Relaxed structures: Pd(111) on NaCl(001) (rock salt structure)

The metal film is strained to fit the substrate, and the learned potential PET-MAD placed it. DFT then relaxed the substrate's upper half and the film's two nearest planes, with the rest of the film rigid.

The substrate's slab alone (15 Cl and 15 Na atoms), relaxed in r2SCAN+rVV10:
30
Lattice="3.9366 3.9366 0 -7.8732 11.8098 0 0 0 26.3319" pbc="T T F"
Cl 0.001 0 5.5
Cl 0.001 3.937 5.5
Cl -3.935 7.873 5.5
Cl 0.001 7.873 5.5
Cl -3.935 11.81 5.5
Na 1.97 1.969 5.595
Na -1.966 5.905 5.595
Na 1.97 5.905 5.595
Na -5.903 9.842 5.595
Na -1.966 9.842 5.595
Na 0 0 8.342
Cl 1.968 1.968 8.342
Na 0 3.937 8.342
Cl -1.968 5.905 8.342
Cl 1.968 5.905 8.342
Na -3.937 7.873 8.342
Na 0 7.873 8.342
Cl -5.905 9.841 8.342
Cl -1.968 9.841 8.342
Na -3.937 11.81 8.342
Na -1.956 5.913 11.089
Na 1.98 5.913 11.089
Na -5.893 9.849 11.089
Na -1.956 9.849 11.089
Na -5.893 13.786 11.089
Cl 0.01 3.943 11.181
Cl -3.926 7.88 11.181
Cl 0.01 7.88 11.181
Cl -7.863 11.816 11.181
Cl -3.926 11.816 11.181

The strained film alone (48 Pd atoms), relaxed in r2SCAN+rVV10:
48
Lattice="3.9366 3.9366 0 -7.8732 11.8098 0 0 0 26.3319" pbc="T T F"
Pd 0.531 1.393 13.432
Pd 2.499 3.362 13.432
Pd -0.125 4.018 13.432
Pd -2.75 4.674 13.432
Pd 1.843 5.986 13.432
Pd -0.781 6.642 13.432
Pd -3.406 7.298 13.432
Pd -1.437 9.266 13.432
Pd -4.062 9.923 13.432
Pd -6.686 10.579 13.432
Pd -2.093 11.891 13.432
Pd -4.718 12.547 13.432
Pd 1.006 2.885 15.716
Pd -1.618 3.541 15.716
Pd 2.974 4.853 15.716
Pd 0.35 5.509 15.716
Pd -2.275 6.165 15.716
Pd -0.306 8.134 15.716
Pd -2.931 8.79 15.716
Pd -5.555 9.446 15.716
Pd -0.962 10.758 15.716
Pd -3.587 11.414 15.716
Pd -6.211 12.07 15.716
Pd -4.243 14.038 15.716
Pd -0.487 2.41 17.974
Pd 1.481 4.378 17.974
Pd -1.143 5.034 17.974
Pd -3.768 5.69 17.974
Pd 0.825 7.003 17.974
Pd -1.799 7.659 17.974
Pd -4.424 8.315 17.974
Pd -2.455 10.283 17.974
Pd -5.08 10.939 17.974
Pd -7.704 11.595 17.974
Pd -3.112 12.908 17.974
Pd -5.736 13.564 17.974
Pd 0.606 1.316 20.221
Pd 2.575 3.285 20.221
Pd -0.05 3.941 20.221
Pd -2.674 4.597 20.221
Pd 1.919 5.909 20.221
Pd -0.706 6.565 20.221
Pd -3.33 7.221 20.221
Pd -1.362 9.19 20.221
Pd -3.986 9.846 20.221
Pd -6.611 10.502 20.221
Pd -2.018 11.814 20.221
Pd -4.642 12.47 20.221
